Relaxed crystal structures

SrCa3Pb2 (I-42d), relaxed in r2SCAN:
{"group": "I-42d", "cell": {"a": 7.713, "c": 15.42}, "sites": [["Sr", "4a", 0, 0, 0], ["Ca", "4b", 0, 0, 0.5], ["Ca", "8c", 0, 0, 0.2508], ["Pb", "8d", 0.2586, 0.25, 0.125]]}

NaCa2YPb2 (P-4m2), relaxed in r2SCAN:
{"group": "P-4m2", "cell": {"a": 5.26, "c": 7.474}, "sites": [["Y", "1a", 0, 0, 0], ["Na", "1b", 0.5, 0.5, 0], ["Ca", "1c", 0.5, 0.5, 0.5], ["Ca", "1d", 0, 0, 0.5], ["Pb", "2g", 0, 0.5, 0.241]]}
